Relaxed structures: Pmmn Cu3Sn(001) on P63/mmc Mg(0001)

3 cells of Cu3Sn(001) on 8 of Mg(0001), with [010] along [1-100]; the film is strained by −0.3% and −2.2% in the plane and +1.7% along its normal. The learned potential PET-MAD placed the film on the substrate, for up to three pairs of terminations. DFT then relaxed up to 6 Å on each side of the interface, with the rest of the substrate held and the rest of the film rigid, and the same atoms of each slab alone.

The interface (54 Cu, 40 Mg and 18 Sn atoms), relaxed in r2SCAN+rVV10:
112
Lattice="0 5.4417 0 -12.567 0 0 0 0 38.4" pbc="T T F"
Mg -10.996 0.907 6.509
Mg -7.854 0.907 6.509
Mg -4.712 0.907 6.509
Mg -1.571 0.907 6.509
Mg -9.425 3.628 6.509
Mg -6.283 3.628 6.509
Mg -3.142 3.628 6.509
Mg 0 3.628 6.509
Mg -9.424 1.813 9.126
Mg -6.282 1.813 9.126
Mg -3.14 1.813 9.126
Mg 0.001 1.813 9.126
Mg -10.995 4.534 9.126
Mg -7.853 4.534 9.126
Mg -4.711 4.534 9.126
Mg -1.57 4.534 9.126
Mg -10.996 0.907 11.723
Mg -7.854 0.907 11.723
Mg -4.713 0.907 11.723
Mg -1.571 0.907 11.723
Mg -9.425 3.628 11.723
Mg -6.284 3.628 11.723
Mg -3.142 3.628 11.723
Mg 0 3.628 11.723
Mg -6.234 1.828 14.294
Mg -3.141 1.791 14.337
Mg -0.049 1.826 14.293
Mg -9.427 1.871 14.279
Mg -10.969 4.513 14.265
Mg -7.881 4.511 14.267
Mg -4.741 4.574 14.262
Mg -1.545 4.575 14.26
Mg -3.14 3.754 16.648
Mg -10.941 0.855 16.663
Mg -7.91 0.854 16.659
Mg -6.252 3.676 16.791
Mg -0.032 3.677 16.777
Mg -4.839 0.832 17.126
Mg -1.448 0.831 17.14
Mg -9.43 3.711 17.214
Sn -11.55 2.266 19.025
Sn -7.334 2.266 19.026
Sn -3.159 2.274 19.038
Cu -11.543 4.976 19.017
Cu -7.34 4.974 19.02
Cu -3.159 5.025 19.1
Cu -9.442 0.781 19.639
Cu -5.254 3.745 19.739
Cu -1.063 3.747 19.727
Cu -5.248 0.83 19.869
Cu -1.069 0.831 19.873
Cu -9.442 3.711 19.896
Cu -11.517 0.899 21.298
Cu -7.367 0.899 21.298
Cu -11.548 3.633 21.322
Cu -7.338 3.632 21.325
Cu -3.158 3.645 21.308
Cu -3.159 0.932 21.369
Cu -9.442 2.237 21.934
Cu -5.259 2.293 21.953
Cu -1.058 2.295 21.951
Sn -9.442 4.987 22.277
Sn -5.258 4.998 22.276
Sn -1.059 4.999 22.276
Sn -11.535 2.274 23.741
Sn -7.349 2.274 23.742
Sn -3.158 2.285 23.754
Cu -3.159 5.003 24.048
Cu -11.535 4.997 24.058
Cu -7.35 4.997 24.058
Cu -9.442 0.895 24.706
Cu -5.253 0.895 24.706
Cu -1.064 0.895 24.706
Cu -9.442 3.66 24.705
Cu -5.253 3.66 24.705
Cu -1.064 3.66 24.705
Cu -11.537 0.939 26.199
Cu -7.348 0.939 26.199
Cu -3.159 0.939 26.199
Cu -11.537 3.616 26.199
Cu -7.348 3.616 26.199
Cu -3.159 3.616 26.199
Cu -9.442 2.278 26.893
Cu -5.253 2.278 26.893
Cu -1.064 2.278 26.893
Sn -9.442 4.999 27.115
Sn -5.253 4.999 27.115
Sn -1.064 4.999 27.115
Sn -11.535 2.278 28.598
Sn -7.346 2.278 28.598
Sn -3.157 2.278 28.598
Cu -11.537 5 28.883
Cu -7.348 5 28.883
Cu -3.159 5 28.883
Cu -9.442 0.865 29.512
Cu -5.253 0.865 29.512
Cu -1.064 0.865 29.512
Cu -9.442 3.691 29.512
Cu -5.253 3.691 29.512
Cu -1.064 3.691 29.512
Cu -11.536 0.95 31.023
Cu -7.347 0.95 31.023
Cu -3.158 0.95 31.023
Cu -11.537 3.607 31.021
Cu -7.348 3.607 31.021
Cu -3.159 3.607 31.021
Cu -9.442 2.277 31.575
Cu -5.253 2.277 31.575
Cu -1.064 2.277 31.575
Sn -9.444 5.001 31.994
Sn -5.255 5.001 31.994
Sn -1.066 5.001 31.994

The strained slab of Pmmn Cu3Sn(001) alone (54 Cu and 18 Sn atoms), relaxed in r2SCAN+rVV10:
72
Lattice="0 5.4417 0 -12.567 0 0 0 0 26.88" pbc="T T F"
Sn -11.537 2.293 6.787
Sn -7.349 2.293 6.787
Sn -3.16 2.293 6.787
Cu -11.537 5.014 7.257
Cu -7.348 5.014 7.257
Cu -3.159 5.014 7.257
Cu -9.443 0.921 7.833
Cu -5.254 0.921 7.833
Cu -1.065 0.921 7.833
Cu -9.443 3.665 7.833
Cu -5.254 3.665 7.833
Cu -1.065 3.665 7.833
Cu -11.537 0.991 9.299
Cu -7.348 0.991 9.299
Cu -3.159 0.991 9.299
Cu -11.537 3.596 9.299
Cu -7.348 3.596 9.299
Cu -3.159 3.596 9.299
Cu -9.443 2.293 9.975
Cu -5.254 2.293 9.975
Cu -1.065 2.293 9.975
Sn -9.443 5.014 10.246
Sn -5.254 5.014 10.246
Sn -1.065 5.014 10.246
Sn -11.537 2.293 11.747
Sn -7.348 2.293 11.747
Sn -3.159 2.293 11.747
Cu -11.537 5.014 12.007
Cu -7.348 5.014 12.007
Cu -3.159 5.014 12.007
Cu -9.443 0.911 12.679
Cu -5.254 0.911 12.679
Cu -1.065 0.911 12.679
Cu -9.443 3.675 12.678
Cu -5.254 3.675 12.678
Cu -1.065 3.675 12.678
Cu -11.537 0.954 14.173
Cu -7.348 0.954 14.173
Cu -3.159 0.954 14.173
Cu -11.537 3.631 14.173
Cu -7.348 3.631 14.173
Cu -3.159 3.631 14.173
Cu -9.443 2.293 14.867
Cu -5.254 2.293 14.867
Cu -1.065 2.293 14.867
Sn -9.443 5.014 15.089
Sn -5.254 5.014 15.089
Sn -1.065 5.014 15.089
Sn -11.535 2.293 16.571
Sn -7.346 2.293 16.571
Sn -3.157 2.293 16.571
Cu -11.538 5.015 16.856
Cu -7.349 5.015 16.856
Cu -3.16 5.015 16.856
Cu -9.443 0.88 17.485
Cu -5.254 0.88 17.485
Cu -1.064 0.88 17.485
Cu -9.443 3.706 17.485
Cu -5.254 3.706 17.485
Cu -1.065 3.706 17.485
Cu -11.536 0.965 18.996
Cu -7.347 0.965 18.996
Cu -3.158 0.965 18.996
Cu -11.537 3.622 18.994
Cu -7.348 3.622 18.994
Cu -3.159 3.622 18.994
Cu -9.443 2.293 19.549
Cu -5.254 2.293 19.549
Cu -1.065 2.293 19.549
Sn -9.444 5.016 19.967
Sn -5.255 5.016 19.967
Sn -1.066 5.016 19.967
